Relaxed structures from a DFT study of these cases:
- dichlorobis(cyclopentadienyl)hafnium adsorbed on a full inhibitor layer of acetylacetone (enol) (bound by Hacac → C5H7O2* + ½ H2; 2.5 per nm²) on bare Ru(0001)
- the reaction [C5H7O2]* + HfCp2Cl2 → Cl* + [C5H7O2]Hf(C5H5)2Cl* (HfCp2Cl2 = dichlorobis(cyclopentadienyl)hafnium) at a full inhibitor layer of acetylacetone (enol) (bound by Hacac → C5H7O2* + ½ H2; 2.5 per nm²) on bare Ru(0001)
- the reaction HfCp2Cl2 → Hf(C5H5)2Cl* + Cl* (HfCp2Cl2 = dichlorobis(cyclopentadienyl)hafnium) at a full inhibitor layer of acetylacetone (enol) (bound by Hacac → C5H7O2* + ½ H2; 2.5 per nm²) on bare Ru(0001)
- the reaction HfCp2Cl2 → C10H9Cl2Hf* + H* (by C-H scission; HfCp2Cl2 = dichlorobis(cyclopentadienyl)hafnium) at a full inhibitor layer of acetylacetone (enol) (bound by Hacac → C5H7O2* + ½ H2; 2.5 per nm²) on bare Ru(0001)
- dichlorobis(cyclopentadienyl)hafnium adsorbed on a full inhibitor layer of acetylacetone (enol) (bound by Hacac → C5H7O2* + ½ H2; 2.5 per nm²), less one molecule per cell, on bare Ru(0001)
- the reaction [C5H7O2]* + HfCp2Cl2 → Cl* + [C5H7O2]Hf(C5H5)2Cl* (HfCp2Cl2 = dichlorobis(cyclopentadienyl)hafnium) at a full inhibitor layer of acetylacetone (enol) (bound by Hacac → C5H7O2* + ½ H2; 2.5 per nm²), less one molecule per cell, on bare Ru(0001)
- the reaction HfCp2Cl2 → C10H9Cl2Hf* + H* (by C-H scission; HfCp2Cl2 = dichlorobis(cyclopentadienyl)hafnium) at a full inhibitor layer of acetylacetone (enol) (bound by Hacac → C5H7O2* + ½ H2; 2.5 per nm²), less one molecule per cell, on bare Ru(0001)

They can include metastable forms and reference structures, such as a clean host or a free molecule. Learned potentials proposed many of the starting structures, and made any amorphous part.

A slab (C30Cl2H38HfO8Ru100), relaxed in r2SCAN+rVV10 with the first 50 atoms held:
179
Lattice="13.485 0 0 -6.7425 11.6784 0 0 0 27.5" pbc="T T F"
Ru 0 1.557 6
Ru 2.697 1.557 6
Ru 5.394 1.557 6
Ru 8.091 1.557 6
Ru 10.788 1.557 6
Ru -1.349 3.893 6
Ru 1.348 3.893 6
Ru 4.045 3.893 6
Ru 6.742 3.893 6
Ru 9.439 3.893 6
Ru -2.697 6.229 6
Ru 0 6.229 6
Ru 2.697 6.229 6
Ru 5.394 6.229 6
Ru 8.091 6.229 6
Ru -4.046 8.564 6
Ru -1.349 8.564 6
Ru 1.348 8.564 6
Ru 4.045 8.564 6
Ru 6.742 8.564 6
Ru -5.394 10.9 6
Ru -2.697 10.9 6
Ru 0 10.9 6
Ru 2.697 10.9 6
Ru 5.394 10.9 6
Ru 1.348 0.779 8.126
Ru 4.045 0.779 8.126
Ru 6.742 0.779 8.126
Ru 9.439 0.779 8.126
Ru 12.136 0.779 8.126
Ru 0 3.114 8.126
Ru 2.697 3.114 8.126
Ru 5.394 3.114 8.126
Ru 8.091 3.114 8.126
Ru 10.788 3.114 8.126
Ru -1.349 5.45 8.126
Ru 1.348 5.45 8.126
Ru 4.045 5.45 8.126
Ru 6.742 5.45 8.126
Ru 9.439 5.45 8.126
Ru -2.697 7.786 8.126
Ru 0 7.786 8.126
Ru 2.697 7.786 8.126
Ru 5.394 7.786 8.126
Ru 8.091 7.786 8.126
Ru -4.046 10.121 8.126
Ru -1.349 10.121 8.126
Ru 1.348 10.121 8.126
Ru 4.045 10.121 8.126
Ru 6.742 10.121 8.126
Ru 0 1.554 10.249
Ru 2.682 1.557 10.237
Ru 5.4 1.56 10.239
Ru 1.357 3.896 10.245
Ru 2.709 6.219 10.247
Ru 5.397 6.226 10.24
Ru -1.348 8.566 10.249
Ru 1.352 8.57 10.244
Ru -2.698 10.89 10.24
Ru 0.012 10.911 10.236
Ru 2.715 10.906 10.226
Ru 8.102 1.552 10.261
Ru 10.786 1.552 10.254
Ru -1.343 3.892 10.253
Ru 4.032 3.898 10.251
Ru 6.75 3.896 10.257
Ru 9.442 3.898 10.259
Ru -2.707 6.227 10.252
Ru 0.011 6.217 10.26
Ru 8.094 6.24 10.262
Ru -4.051 8.552 10.256
Ru 4.043 8.557 10.27
Ru 6.744 8.563 10.28
Ru -5.402 10.902 10.258
Ru 5.382 10.901 10.251
Ru 5.414 3.121 12.25
Ru 1.312 0.781 12.326
Ru 4.038 0.79 12.272
Ru 6.704 0.778 12.289
Ru 12.142 0.771 12.281
Ru 2.732 3.044 12.332
Ru -0.008 3.104 12.274
Ru 8.091 3.115 12.32
Ru 10.846 3.104 12.282
Ru -1.327 5.432 12.274
Ru 6.75 5.429 12.28
Ru -2.65 7.781 12.299
Ru -0.007 7.782 12.254
Ru 2.672 7.808 12.302
Ru 5.373 7.774 12.324
Ru -4.025 10.119 12.284
Ru -1.349 10.131 12.256
Ru 1.311 10.103 12.305
Ru 4.063 10.133 12.286
Ru 6.683 10.138 12.306
Ru 9.479 5.428 12.356
Ru 1.31 5.457 12.365
Ru 8.066 7.818 12.423
Ru 9.493 0.809 12.465
Ru 4.097 5.387 12.454
H 3.997 0.873 14.123
C 3.55 1.949 14.164
O 6.763 0.648 14.397
C 4.826 5.873 14.444
O 2.563 7.591 14.408
O -2.781 7.744 14.419
C 8.185 9.025 14.435
O -4.139 9.807 14.443
C 0.842 10.079 14.433
H 6.631 10.586 14.414
C 1.054 11.487 14.438
O 1.431 0.936 14.451
C 9.378 1.761 14.465
O 8.268 2.649 14.504
C 3.484 5.404 14.537
C 9.78 5.552 14.526
C 1.007 5.766 14.547
C 2.33 6.277 14.457
C -3.871 6.968 14.469
O 5.052 7.278 14.516
H -3.388 9.106 14.521
C 9.126 0.363 14.569
H 7.476 2.02 14.576
H 11.012 3.203 14.61
H 6.889 5.148 14.576
C 8.327 7.618 14.579
H 4.109 7.654 14.589
H 4.296 2.52 14.721
H -0.168 9.765 14.702
H -2.707 5.263 14.85
H 0.239 6.488 14.822
C 2.314 1.78 14.896
H 3.311 4.416 14.938
H 1.62 9.461 14.866
H 0.887 4.782 14.991
H 8.987 4.973 14.99
H 7.505 7.076 15.024
C 7.025 9.751 15.036
H 3.145 11.407 15.009
C 10.574 2.346 15.144
C 5.928 5.107 15.115
H 11.353 1.595 15.243
H 5.668 4.051 15.192
H 6.21 9.067 15.251
H 0.298 1.062 15.548
H -1.894 10.893 15.526
H 7.365 10.246 15.953
C 2.06 2.452 16.128
H 10.286 2.702 16.141
H 6.1 5.506 16.124
H -1.441 8.172 16.169
O -0.046 1.437 16.417
H 2.824 3.09 16.549
C -2.145 11.197 16.531
H 5.875 1.311 16.798
C 0.904 2.263 16.836
H 1.162 8.475 16.768
C 5.117 0.656 17.195
C -1.002 8.161 17.157
H -3.664 9.701 17.169
C -3.083 10.581 17.397
C 0.366 8.292 17.472
Cl 1.266 11.313 17.834
H -0.294 3.576 17.982
C 0.589 2.946 18.114
C -1.709 7.965 18.377
Hf -0.823 10.287 18.443
C 4.54 0.72 18.475
H 1.418 3.563 18.45
H -2.773 7.812 18.478
C -3.104 11.307 18.605
H 0.342 2.21 18.882
C 0.508 8.198 18.877
H 4.775 1.435 19.247
C -0.772 7.972 19.431
H 1.427 8.316 19.431
H -3.685 11.071 19.484
H -0.999 7.884 20.48
Cl -0.738 10.772 20.791

A slab (C30Cl2H38HfO8Ru100), relaxed in r2SCAN+rVV10 with the first 50 atoms held:
179
Lattice="13.485 0 0 -6.7425 11.6784 0 0 0 27.5" pbc="T T F"
Ru 0 1.557 6
Ru 2.697 1.557 6
Ru 5.394 1.557 6
Ru 8.091 1.557 6
Ru 10.788 1.557 6
Ru -1.349 3.893 6
Ru 1.348 3.893 6
Ru 4.045 3.893 6
Ru 6.742 3.893 6
Ru 9.439 3.893 6
Ru -2.697 6.229 6
Ru 0 6.229 6
Ru 2.697 6.229 6
Ru 5.394 6.229 6
Ru 8.091 6.229 6
Ru -4.046 8.564 6
Ru -1.349 8.564 6
Ru 1.348 8.564 6
Ru 4.045 8.564 6
Ru 6.742 8.564 6
Ru -5.394 10.9 6
Ru -2.697 10.9 6
Ru 0 10.9 6
Ru 2.697 10.9 6
Ru 5.394 10.9 6
Ru 1.348 0.779 8.126
Ru 4.045 0.779 8.126
Ru 6.742 0.779 8.126
Ru 9.439 0.779 8.126
Ru 12.136 0.779 8.126
Ru 0 3.114 8.126
Ru 2.697 3.114 8.126
Ru 5.394 3.114 8.126
Ru 8.091 3.114 8.126
Ru 10.788 3.114 8.126
Ru -1.349 5.45 8.126
Ru 1.348 5.45 8.126
Ru 4.045 5.45 8.126
Ru 6.742 5.45 8.126
Ru 9.439 5.45 8.126
Ru -2.697 7.786 8.126
Ru 0 7.786 8.126
Ru 2.697 7.786 8.126
Ru 5.394 7.786 8.126
Ru 8.091 7.786 8.126
Ru -4.046 10.121 8.126
Ru -1.349 10.121 8.126
Ru 1.348 10.121 8.126
Ru 4.045 10.121 8.126
Ru 6.742 10.121 8.126
Ru 0 1.553 10.249
Ru 2.682 1.557 10.237
Ru 5.4 1.56 10.239
Ru 1.357 3.896 10.244
Ru 2.709 6.219 10.247
Ru 5.397 6.225 10.24
Ru -1.348 8.566 10.248
Ru 1.352 8.571 10.244
Ru -2.698 10.89 10.239
Ru 0.012 10.911 10.236
Ru 2.715 10.906 10.226
Ru 8.102 1.552 10.261
Ru 10.786 1.552 10.255
Ru -1.343 3.892 10.253
Ru 4.033 3.898 10.251
Ru 6.75 3.896 10.257
Ru 9.442 3.898 10.259
Ru -2.707 6.227 10.252
Ru 0.011 6.217 10.26
Ru 8.094 6.24 10.262
Ru -4.051 8.553 10.256
Ru 4.043 8.556 10.27
Ru 6.744 8.563 10.28
Ru -5.402 10.901 10.257
Ru 5.382 10.901 10.251
Ru 1.312 0.782 12.325
Ru 4.038 0.79 12.273
Ru 6.704 0.778 12.289
Ru 12.142 0.771 12.281
Ru 2.731 3.044 12.331
Ru -0.008 3.104 12.273
Ru 5.414 3.122 12.25
Ru 8.09 3.116 12.32
Ru 10.846 3.104 12.282
Ru -1.327 5.433 12.274
Ru 6.75 5.429 12.279
Ru -2.65 7.782 12.299
Ru -0.008 7.784 12.254
Ru 2.672 7.809 12.302
Ru 5.373 7.773 12.324
Ru -4.025 10.12 12.285
Ru -1.349 10.131 12.256
Ru 1.31 10.103 12.307
Ru 4.064 10.133 12.285
Ru 6.683 10.138 12.307
Ru 9.479 5.428 12.356
Ru 1.309 5.457 12.365
Ru 8.066 7.817 12.421
Ru 9.493 0.809 12.464
Ru 4.098 5.386 12.454
H 3.998 0.873 14.122
C 3.549 1.95 14.161
O 6.768 0.648 14.398
O 1.425 0.945 14.447
C 4.824 5.871 14.444
O 2.563 7.59 14.406
O -2.783 7.744 14.419
C 8.184 9.029 14.435
O -4.139 9.81 14.445
C 0.849 10.079 14.437
H 6.625 10.588 14.405
C 1.06 11.487 14.439
C 9.381 1.763 14.465
O 8.271 2.649 14.504
C 3.48 5.403 14.537
C 9.775 5.554 14.526
C 1.003 5.77 14.546
C 2.328 6.277 14.456
C -3.874 6.971 14.468
O 5.05 7.277 14.516
H -3.389 9.108 14.522
C 9.131 0.365 14.569
H 7.479 2.017 14.576
H 11.015 3.206 14.603
H 6.886 5.148 14.584
C 8.324 7.621 14.578
H 4.108 7.652 14.588
H 4.295 2.521 14.718
H -0.16 9.764 14.71
H 0.238 6.495 14.819
C 2.314 1.781 14.896
H 3.305 4.415 14.937
H -2.713 5.264 14.851
H 1.63 9.464 14.87
H 0.879 4.786 14.991
H 8.981 4.976 14.989
H 7.501 7.08 15.02
C 7.022 9.756 15.03
H 3.151 11.409 15.008
C 10.578 2.351 15.141
C 5.924 5.106 15.12
H 11.358 1.601 15.243
H 5.665 4.049 15.195
H 6.209 9.071 15.249
H -1.906 10.899 15.53
H 0.305 1.054 15.562
H 7.36 10.257 15.945
C 2.072 2.44 16.137
H 10.289 2.711 16.136
H 6.092 5.504 16.129
H -1.503 8.194 16.211
O -0.026 1.412 16.442
C -2.154 11.225 16.529
H 2.841 3.072 16.557
H 5.892 1.326 16.767
H 1.107 8.478 16.782
C 0.928 2.234 16.86
C 5.123 0.688 17.174
C -1.057 8.191 17.196
H -3.695 9.763 17.19
C -3.102 10.638 17.404
C 0.315 8.312 17.497
Cl 1.256 11.326 17.843
H -0.271 3.482 18.081
C 0.641 2.884 18.162
C -1.755 8.018 18.425
C 4.544 0.783 18.452
H 1.461 3.524 18.477
H -2.819 7.878 18.538
Hf -0.847 10.331 18.455
C -3.116 11.387 18.599
H 0.456 2.124 18.924
C 0.47 8.23 18.902
H 4.788 1.509 19.212
H 1.396 8.344 19.445
C -0.806 8.025 19.469
H -3.7 11.173 19.481
H -1.023 7.949 20.522
Cl -0.771 10.841 20.798

A slab (C30Cl2H38HfO8Ru100), relaxed in r2SCAN+rVV10 with the first 50 atoms held:
179
Lattice="13.485 0 0 -6.7425 11.6784 0 0 0 27.5" pbc="T T F"
Ru 0 1.557 6
Ru 2.697 1.557 6
Ru 5.394 1.557 6
Ru 8.091 1.557 6
Ru 10.788 1.557 6
Ru -1.349 3.893 6
Ru 1.348 3.893 6
Ru 4.045 3.893 6
Ru 6.742 3.893 6
Ru 9.439 3.893 6
Ru -2.697 6.229 6
Ru 0 6.229 6
Ru 2.697 6.229 6
Ru 5.394 6.229 6
Ru 8.091 6.229 6
Ru -4.046 8.564 6
Ru -1.349 8.564 6
Ru 1.348 8.564 6
Ru 4.045 8.564 6
Ru 6.742 8.564 6
Ru -5.394 10.9 6
Ru -2.697 10.9 6
Ru 0 10.9 6
Ru 2.697 10.9 6
Ru 5.394 10.9 6
Ru 1.348 0.779 8.126
Ru 4.045 0.779 8.126
Ru 6.742 0.779 8.126
Ru 9.439 0.779 8.126
Ru 12.136 0.779 8.126
Ru 0 3.114 8.126
Ru 2.697 3.114 8.126
Ru 5.394 3.114 8.126
Ru 8.091 3.114 8.126
Ru 10.788 3.114 8.126
Ru -1.349 5.45 8.126
Ru 1.348 5.45 8.126
Ru 4.045 5.45 8.126
Ru 6.742 5.45 8.126
Ru 9.439 5.45 8.126
Ru -2.697 7.786 8.126
Ru 0 7.786 8.126
Ru 2.697 7.786 8.126
Ru 5.394 7.786 8.126
Ru 8.091 7.786 8.126
Ru -4.046 10.121 8.126
Ru -1.349 10.121 8.126
Ru 1.348 10.121 8.126
Ru 4.045 10.121 8.126
Ru 6.742 10.121 8.126
Ru 1.344 3.898 10.242
Ru 4.051 3.895 10.242
Ru -2.705 6.218 10.23
Ru 8.113 6.217 10.235
Ru -4.047 8.574 10.24
Ru -1.347 8.575 10.241
Ru 6.739 8.572 10.23
Ru -5.407 10.905 10.249
Ru 0.013 10.898 10.249
Ru 2.703 10.908 10.243
Ru 5.377 10.906 10.22
Ru 2.693 1.539 10.257
Ru 8.097 1.545 10.26
Ru -0.006 1.551 10.26
Ru 5.392 1.551 10.258
Ru 10.781 1.558 10.261
Ru -1.344 3.894 10.265
Ru 6.742 3.885 10.252
Ru 9.451 3.901 10.258
Ru 0.012 6.218 10.251
Ru 2.71 6.23 10.254
Ru 5.39 6.229 10.271
Ru 1.367 8.562 10.273
Ru 4.044 8.567 10.283
Ru -2.699 10.901 10.264
Ru 2.712 3.1 12.247
Ru 12.149 0.748 12.279
Ru 1.325 0.804 12.33
Ru 4.038 0.807 12.327
Ru 6.712 0.754 12.305
Ru -0.017 3.105 12.278
Ru 5.392 3.112 12.267
Ru 8.087 3.091 12.303
Ru 10.834 3.111 12.302
Ru 4.066 5.401 12.345
Ru 6.77 5.419 12.298
Ru -1.379 5.462 12.297
Ru -2.683 7.795 12.263
Ru -0.026 7.789 12.264
Ru 5.415 7.812 12.314
Ru 8.117 7.761 12.303
Ru -4.08 10.108 12.315
Ru -1.363 10.117 12.274
Ru 1.342 10.084 12.34
Ru 4.073 10.111 12.292
Ru 1.325 5.408 12.363
Ru 9.384 5.442 12.351
Ru 2.719 7.781 12.351
Ru 6.731 10.123 12.352
Ru 9.502 0.809 12.453
H 7.091 5.431 14.219
C 8.167 5.805 14.19
Cl -1.432 7.134 14.205
C 7.163 8.164 14.206
H -2.923 11.593 14.329
O 6.858 0.595 14.415
O 1.444 1.132 14.433
C 2.42 5.811 14.393
H 6.125 7.787 14.358
C 7.299 9.64 14.356
O -4.77 10.015 14.45
C 3.814 1.007 14.517
C 9.393 1.865 14.452
O 8.232 2.673 14.492
H 10.865 3.488 14.547
C 3.624 5.002 14.49
C 1.134 5.251 14.529
C 8.214 7.23 14.535
C 1.063 10.077 14.508
C 1.2 11.495 14.468
C 9.235 0.456 14.585
H 7.478 1.987 14.564
H 3.413 3.938 14.608
O 2.594 7.185 14.56
H 1.098 4.216 14.846
H 0.082 9.722 14.811
H 8.704 5.146 14.879
H 0.359 5.876 14.944
H -4.315 9.242 14.857
H 1.888 9.517 14.938
H 3.515 7.263 14.983
H 3.31 11.556 15.003
H 4.682 1.3 15.099
C 2.556 1.404 15.054
C 10.554 2.566 15.079
H 11.415 1.907 15.15
H 5.564 3.483 15.341
C 4.682 5.451 15.348
H -2.185 9.615 15.312
H 0.359 1.8 15.357
O -4.293 7.644 15.39
H 5.472 9.913 15.422
H 6.522 11.341 15.437
C 6.508 10.254 15.486
O 4.82 6.652 15.684
C 5.557 4.388 15.952
H 10.274 2.905 16.085
H 6.574 4.741 16.093
O 0.108 2.32 16.183
C 2.456 2.126 16.289
C -2.259 9.503 16.386
H 6.91 9.939 16.461
H 3.365 2.345 16.832
C 1.262 2.569 16.792
H 6.765 7.061 16.831
H 5.15 4.143 16.939
H -0.538 8.182 16.851
H -4.091 10.671 16.876
Cl -2.108 5.647 17.135
C -1.389 8.75 17.194
C -3.278 10.043 17.21
Hf -3.607 7.544 17.281
H 8.233 4.86 17.377
C 7.467 6.94 17.646
H 0.667 4.35 17.755
C 8.217 5.781 17.94
C 1.118 3.389 18.02
H 2.077 3.556 18.504
C -1.859 8.823 18.531
C -3.011 9.642 18.539
C 7.813 7.931 18.593
H 7.411 8.932 18.637
H 0.431 2.904 18.718
C 8.995 6.039 19.097
H -1.412 8.337 19.386
H -3.596 9.911 19.404
C 8.746 7.36 19.504
H 9.692 5.353 19.551
H -4.297 7.851 20.356

A slab (C20H28O8Ru100), relaxed in r2SCAN+rVV10 with the first 50 atoms held:
156
Lattice="13.485 0 0 -6.7425 11.6784 0 0 0 27.5" pbc="T T F"
Ru 0 1.557 6
Ru 2.697 1.557 6
Ru 5.394 1.557 6
Ru 8.091 1.557 6
Ru 10.788 1.557 6
Ru -1.349 3.893 6
Ru 1.348 3.893 6
Ru 4.045 3.893 6
Ru 6.742 3.893 6
Ru 9.439 3.893 6
Ru -2.697 6.229 6
Ru 0 6.229 6
Ru 2.697 6.229 6
Ru 5.394 6.229 6
Ru 8.091 6.229 6
Ru -4.046 8.564 6
Ru -1.349 8.564 6
Ru 1.348 8.564 6
Ru 4.045 8.564 6
Ru 6.742 8.564 6
Ru -5.394 10.9 6
Ru -2.697 10.9 6
Ru 0 10.9 6
Ru 2.697 10.9 6
Ru 5.394 10.9 6
Ru 1.348 0.779 8.126
Ru 4.045 0.779 8.126
Ru 6.742 0.779 8.126
Ru 9.439 0.779 8.126
Ru 12.136 0.779 8.126
Ru 0 3.114 8.126
Ru 2.697 3.114 8.126
Ru 5.394 3.114 8.126
Ru 8.091 3.114 8.126
Ru 10.788 3.114 8.126
Ru -1.349 5.45 8.126
Ru 1.348 5.45 8.126
Ru 4.045 5.45 8.126
Ru 6.742 5.45 8.126
Ru 9.439 5.45 8.126
Ru -2.697 7.786 8.126
Ru 0 7.786 8.126
Ru 2.697 7.786 8.126
Ru 5.394 7.786 8.126
Ru 8.091 7.786 8.126
Ru -4.046 10.121 8.126
Ru -1.349 10.121 8.126
Ru 1.348 10.121 8.126
Ru 4.045 10.121 8.126
Ru 6.742 10.121 8.126
Ru 2.682 1.548 10.24
Ru 5.388 1.55 10.249
Ru 1.342 3.898 10.235
Ru 4.039 3.91 10.237
Ru -2.699 6.227 10.25
Ru 2.695 6.226 10.232
Ru 5.393 6.238 10.243
Ru -1.344 8.562 10.249
Ru 4.044 8.566 10.247
Ru -2.701 10.898 10.243
Ru 0.016 10.905 10.245
Ru 2.711 10.902 10.227
Ru 5.38 10.911 10.248
Ru 0.01 1.55 10.262
Ru 8.103 1.55 10.261
Ru 10.79 1.552 10.257
Ru -1.338 3.895 10.262
Ru 6.761 3.892 10.258
Ru 9.445 3.901 10.258
Ru 0.006 6.226 10.263
Ru 8.101 6.24 10.254
Ru -4.043 8.56 10.256
Ru 1.354 8.57 10.262
Ru 6.743 8.565 10.272
Ru -5.396 10.912 10.276
Ru 5.402 3.107 12.239
Ru 4.024 0.825 12.307
Ru 6.705 0.775 12.287
Ru 12.15 0.777 12.288
Ru -0.001 3.133 12.293
Ru 2.701 3.124 12.293
Ru 8.108 3.107 12.315
Ru 10.842 3.108 12.28
Ru -1.291 5.437 12.291
Ru 6.727 5.435 12.291
Ru 9.48 5.43 12.349
Ru 1.342 5.454 12.301
Ru 4.09 5.46 12.347
Ru -2.644 7.774 12.311
Ru 0.029 7.751 12.28
Ru 2.675 7.773 12.277
Ru 5.349 7.793 12.319
Ru -4.022 10.13 12.302
Ru -1.349 10.134 12.265
Ru 1.317 10.086 12.338
Ru 4.033 10.122 12.28
Ru 6.682 10.139 12.312
Ru 1.335 0.803 12.391
Ru 8.078 7.798 12.372
Ru 9.499 0.811 12.473
C 3.705 2.128 14.069
H 2.993 3.045 14.143
C 5.341 5.188 14.175
H 6.458 5.385 14.228
H 6.054 9.641 14.213
O 6.753 0.682 14.392
O 5.119 7.542 14.436
O -2.839 7.725 14.432
C 8.159 9.038 14.415
C 1.017 11.485 14.444
C 9.396 1.723 14.463
H 4.653 2.418 14.534
O 8.305 2.639 14.504
C 9.68 5.547 14.526
C -3.939 6.965 14.461
C 8.261 7.629 14.538
H -3.414 9.053 14.549
O -4.158 9.781 14.454
C 0.739 10.086 14.462
C 9.106 0.327 14.572
O 1.784 0.851 14.589
H 7.499 2.028 14.578
H 11.021 3.166 14.637
C 4.608 6.339 14.64
H 5.138 4.272 14.723
H -0.301 9.838 14.695
C 3.04 1.079 14.816
H 8.847 4.992 14.949
H -2.828 5.228 14.879
H 7.414 7.097 14.949
C 6.958 9.813 14.851
H 7.182 10.872 14.87
H 1.473 9.455 14.95
H 3.109 11.345 15.003
C 10.602 2.288 15.15
H 11.394 1.54 15.199
H 4.077 8.441 15.277
C 3.445 6.212 15.469
H 3.032 5.224 15.627
H 6.612 9.487 15.836
C 3.752 0.448 15.889
H 4.826 0.578 15.915
O 3.281 8.534 15.878
C 2.822 7.284 16.034
H 1.466 0.066 16.138
H 10.329 2.61 16.162
H 0.741 7.612 16.25
C 1.572 7.192 16.827
C -3.603 11.446 16.893
O -4.93 11.316 16.956
H 1.333 6.157 17.062
H 1.66 7.772 17.747
H -3.095 9.725 18.015
C -2.891 10.799 18.022
H -1.817 10.958 17.952
H -3.257 11.188 18.975

A slab (C30Cl2H38HfO8Ru100), relaxed in r2SCAN+rVV10 with the first 50 atoms held:
179
Lattice="13.485 0 0 -6.7425 11.6784 0 0 0 27.5" pbc="T T F"
Ru 0 1.557 6
Ru 2.697 1.557 6
Ru 5.394 1.557 6
Ru 8.091 1.557 6
Ru 10.788 1.557 6
Ru -1.349 3.893 6
Ru 1.348 3.893 6
Ru 4.045 3.893 6
Ru 6.742 3.893 6
Ru 9.439 3.893 6
Ru -2.697 6.229 6
Ru 0 6.229 6
Ru 2.697 6.229 6
Ru 5.394 6.229 6
Ru 8.091 6.229 6
Ru -4.046 8.564 6
Ru -1.349 8.564 6
Ru 1.348 8.564 6
Ru 4.045 8.564 6
Ru 6.742 8.564 6
Ru -5.394 10.9 6
Ru -2.697 10.9 6
Ru 0 10.9 6
Ru 2.697 10.9 6
Ru 5.394 10.9 6
Ru 1.348 0.779 8.126
Ru 4.045 0.779 8.126
Ru 6.742 0.779 8.126
Ru 9.439 0.779 8.126
Ru 12.136 0.779 8.126
Ru 0 3.114 8.126
Ru 2.697 3.114 8.126
Ru 5.394 3.114 8.126
Ru 8.091 3.114 8.126
Ru 10.788 3.114 8.126
Ru -1.349 5.45 8.126
Ru 1.348 5.45 8.126
Ru 4.045 5.45 8.126
Ru 6.742 5.45 8.126
Ru 9.439 5.45 8.126
Ru -2.697 7.786 8.126
Ru 0 7.786 8.126
Ru 2.697 7.786 8.126
Ru 5.394 7.786 8.126
Ru 8.091 7.786 8.126
Ru -4.046 10.121 8.126
Ru -1.349 10.121 8.126
Ru 1.348 10.121 8.126
Ru 4.045 10.121 8.126
Ru 6.742 10.121 8.126
Ru 0.003 1.548 10.239
Ru 2.685 1.563 10.238
Ru 5.396 1.567 10.231
Ru 10.784 1.55 10.246
Ru -1.358 3.89 10.24
Ru 1.36 3.904 10.239
Ru 4.036 3.889 10.235
Ru 6.75 3.9 10.249
Ru 9.442 3.902 10.247
Ru -2.698 6.222 10.245
Ru 5.4 6.236 10.231
Ru 8.095 6.244 10.25
Ru -4.046 8.564 10.248
Ru 0.013 10.914 10.237
Ru 2.716 10.901 10.224
Ru 8.102 1.555 10.257
Ru -0.008 6.21 10.268
Ru 2.685 6.233 10.262
Ru -1.338 8.56 10.265
Ru 1.35 8.568 10.268
Ru 4.05 8.561 10.255
Ru 6.743 8.572 10.265
Ru -5.396 10.905 10.258
Ru -2.696 10.89 10.252
Ru 5.379 10.902 10.256
Ru 1.324 0.807 12.32
Ru 4.031 0.801 12.268
Ru 6.69 0.821 12.276
Ru 12.131 0.776 12.279
Ru 0.018 3.073 12.271
Ru 2.745 3.075 12.334
Ru 8.102 3.131 12.314
Ru 10.812 3.099 12.285
Ru 5.411 3.154 12.25
Ru 1.361 5.422 12.345
Ru 6.737 5.432 12.272
Ru 9.457 5.435 12.344
Ru 4.064 5.456 12.298
Ru 0.032 7.745 12.317
Ru 5.388 7.728 12.322
Ru -2.672 7.778 12.286
Ru 2.72 7.839 12.329
Ru -4.022 10.126 12.294
Ru -1.328 10.144 12.28
Ru 1.299 10.12 12.299
Ru 4.061 10.13 12.286
Ru 6.692 10.144 12.314
Ru -1.308 5.45 12.42
Ru 8.061 7.806 12.375
Ru 9.484 0.822 12.47
H -1.325 3.867 13.318
H 4.069 0.972 14.107
H 3.94 5.586 14.117
C -0.234 5.959 14.117
C 3.555 2.025 14.166
C 4.801 6.39 14.18
C 0.513 10.22 14.328
H 6.678 10.744 14.257
O 6.654 0.831 14.388
C -4.008 6.989 14.44
O -2.901 7.734 14.371
O 3.214 8.148 14.423
C 8.166 9.109 14.405
C 0.877 11.602 14.403
C 8.986 0.362 14.55
O 1.426 1.023 14.454
C 9.341 1.738 14.482
O 8.291 2.698 14.487
C 9.564 5.571 14.527
C 8.221 7.692 14.535
H -3.414 9.07 14.538
O -4.133 9.829 14.462
H -0.56 10.072 14.539
H 7.453 2.132 14.568
H 4.294 2.612 14.719
H 0.815 4.046 14.691
C 0.796 5.128 14.723
H 5.62 5.909 14.72
H -0.827 8.021 14.748
C -0.086 7.241 14.772
H 1.136 9.505 14.848
H 10.896 3.167 14.925
H 8.693 5.063 14.932
H -2.971 5.209 14.904
C 4.239 7.495 14.9
C 7.002 9.881 14.903
C 2.372 1.742 14.962
H 7.37 7.179 14.962
H 2.954 11.36 14.998
H 6.149 9.236 15.074
H 11.315 1.488 15.265
C 10.504 2.216 15.282
H 3.05 9.271 15.557
H 0.425 0.887 15.694
C 1.557 5.894 15.652
C 1.024 7.209 15.664
H 7.286 10.381 15.835
H 2.45 5.556 16.159
C 4.741 7.848 16.2
H 1.432 8.057 16.19
C 2.284 2.121 16.337
H 10.176 2.365 16.318
O 3.276 9.671 16.451
H 5.55 7.261 16.615
O 0.255 0.967 16.68
H 3.114 2.656 16.778
C 4.269 8.907 16.917
C 1.281 1.665 17.151
Cl -1.226 3.966 17.199
Hf -0.285 6.125 17.267
Cl -2.22 7.501 17.344
H 2.628 7.111 18.025
H 5.195 10.361 18.139
C 4.796 9.346 18.232
C 1.254 1.83 18.625
C 1.758 6.781 18.575
H 5.582 8.683 18.586
H 2.05 4.577 18.663
H 0.377 2.414 18.911
C 1.456 5.442 18.912
H 0.61 8.663 18.879
H 2.157 2.311 18.994
C 0.701 7.597 19.028
H 3.992 9.385 18.972
H 1.16 0.848 19.095
C 0.222 5.436 19.608
C -0.247 6.763 19.674
H -0.293 4.566 19.983
H -1.182 7.086 20.102
